Relaxed point defects in SnS (Pnma)

Each is one defect in a periodic cell, named by the atoms that it adds and removes. Nearby atoms may have rearranged, and its site needn't be the most stable one. Unless it was free, the lattice is the bulk crystal's, which may come from another functional.

One interstitial H atom (HS24Sn24, charge +1), loosely relaxed in r2SCAN+rVV10:
49
Lattice="0 -3.956 -8.889 0 -11.8679 0 -11.1759 0 -4.4445" pbc="T T T"
Sn -9.839 -14.903 -12.717
Sn -9.838 -10.847 -12.701
Sn -9.832 -6.935 -12.739
S -9.676 -12.915 -10.97
S -9.592 -4.992 -10.961
S -9.593 -8.934 -10.949
Sn -7.126 -12.913 -10.634
Sn -6.954 -8.958 -10.508
Sn -6.959 -5.007 -10.499
H -5.224 -12.746 -9.059
S -4.021 -8.848 -8.993
S -4.021 -4.871 -9.013
S -3.895 -12.808 -8.833
S -7.232 -10.959 -8.774
S -7.225 -3.023 -8.773
S -7.237 -7.007 -8.739
Sn -9.835 -10.944 -8.334
Sn -9.848 -6.881 -8.328
Sn -9.846 -2.978 -8.262
Sn -4.253 -6.874 -7.254
Sn -4.222 -10.749 -7.103
Sn -4.246 -3.036 -7.116
S -1.631 -6.877 -6.859
S -1.636 -10.861 -6.815
S -1.666 -2.933 -6.806
S -9.589 -12.893 -6.495
S -9.643 -8.944 -6.547
S -9.6 -4.991 -6.498
Sn -6.973 -12.921 -6.076
Sn -6.991 -5 -6.093
Sn -6.97 -8.956 -6.022
Sn -1.361 -8.886 -5.097
Sn -1.359 -4.934 -5.077
Sn -1.4 -12.87 -5.024
S -4.005 -8.832 -4.615
S -3.993 -4.892 -4.558
S -4.024 -12.774 -4.542
S -7.232 -10.943 -4.272
S -7.222 -7.005 -4.282
S -7.218 -3.049 -4.32
Sn -4.229 -10.806 -2.796
Sn -4.23 -6.887 -2.818
Sn -4.263 -2.934 -2.782
S -1.605 -10.876 -2.459
S -1.611 -6.872 -2.443
S -1.644 -2.94 -2.36
Sn -0.921 -8.901 -0.91
Sn -1.405 -4.958 -0.6
Sn -1.398 -0.99 -0.595

One interstitial H atom (HS24Sn24, charge -1), loosely relaxed in r2SCAN+rVV10:
49
Lattice="0 -3.956 -8.889 0 -11.8679 0 -11.1759 0 -4.4445" pbc="T T T"
Sn -9.883 -14.853 -12.751
Sn -9.82 -6.906 -12.751
Sn -9.876 -10.896 -12.745
S -9.864 -12.911 -10.99
S -9.554 -8.918 -11.002
S -9.545 -4.968 -10.984
Sn -7.114 -13.027 -10.618
Sn -6.922 -8.943 -10.581
Sn -6.919 -4.991 -10.48
S -4.016 -8.833 -9.049
S -4.006 -4.861 -9.043
S -3.916 -12.795 -8.928
S -7.177 -10.986 -8.877
S -7.22 -7.007 -8.787
S -7.199 -3.157 -8.595
Sn -9.792 -10.896 -8.343
Sn -9.87 -6.946 -8.274
Sn -9.827 -3.025 -8.265
Sn -4.239 -6.873 -7.289
Sn -4.238 -10.821 -7.247
Sn -4.256 -2.922 -7.205
S -1.63 -10.803 -6.876
S -1.592 -6.854 -6.889
S -1.63 -2.937 -6.865
S -9.572 -12.894 -6.564
S -9.537 -8.965 -6.555
S -9.611 -5.029 -6.469
Sn -6.939 -12.899 -6.142
Sn -6.932 -8.952 -6.087
Sn -6.977 -5.008 -6.136
Sn -1.348 -12.834 -5.123
Sn -1.327 -8.853 -5.118
Sn -1.402 -4.918 -5.098
S -4.004 -12.777 -4.677
S -3.91 -8.786 -4.722
S -3.983 -4.813 -4.736
S -7.212 -10.932 -4.356
S -7.195 -3.026 -4.387
S -7.238 -7.102 -4.226
Sn -4.255 -2.92 -2.951
Sn -4.238 -10.729 -2.897
Sn -4.296 -6.948 -2.806
S -1.615 -10.811 -2.427
S -1.607 -6.946 -2.376
S -1.633 -2.938 -2.429
H -5.297 -8.586 -2.297
Sn -1.409 -0.976 -0.675
Sn -1.343 -8.91 -0.605
Sn -1.413 -4.955 -0.647

One interstitial H atom (HS24Sn24, atomic moments summing to 0.5 μB), loosely relaxed in r2SCAN+rVV10:
49
Lattice="0 -3.956 -8.889 0 -11.8679 0 -11.1759 0 -4.4445" pbc="T T T"
Sn -9.849 -14.882 -12.788
Sn -9.824 -10.866 -12.754
Sn -9.838 -6.918 -12.762
S -9.668 -12.924 -11.011
S -9.565 -8.927 -10.994
S -9.578 -4.984 -10.974
Sn -7.087 -12.906 -10.705
Sn -6.947 -8.95 -10.543
Sn -6.965 -4.989 -10.542
H -5.306 -12.714 -8.982
S -4 -8.862 -8.959
S -4.011 -4.884 -8.992
S -3.941 -12.83 -8.856
S -7.252 -10.958 -8.826
S -7.241 -7.001 -8.769
S -7.238 -3.009 -8.811
Sn -9.845 -10.895 -8.345
Sn -9.851 -6.913 -8.345
Sn -9.853 -2.976 -8.314
Sn -4.249 -6.891 -7.209
Sn -4.193 -10.769 -7.069
Sn -4.261 -3.027 -7.118
S -1.611 -10.864 -6.775
S -1.635 -6.897 -6.819
S -1.681 -2.932 -6.794
S -9.592 -8.937 -6.553
S -9.595 -12.877 -6.54
S -9.599 -4.988 -6.527
Sn -6.988 -12.89 -6.114
Sn -6.91 -8.941 -6.112
Sn -7.002 -4.991 -6.124
Sn -1.389 -12.876 -5.001
Sn -1.332 -8.894 -5.022
Sn -1.36 -4.944 -5.045
S -3.967 -8.858 -4.554
S -4.01 -12.774 -4.513
S -3.987 -4.911 -4.535
S -7.231 -3.027 -4.361
S -7.226 -10.909 -4.335
S -7.219 -7.014 -4.325
Sn -4.208 -6.913 -2.766
Sn -4.256 -2.943 -2.763
Sn -4.283 -10.816 -2.738
S -1.637 -10.863 -2.394
S -1.608 -6.892 -2.404
S -1.65 -2.949 -2.326
Sn -0.993 -8.93 -0.775
Sn -1.396 -4.969 -0.569
Sn -1.404 -0.986 -0.563
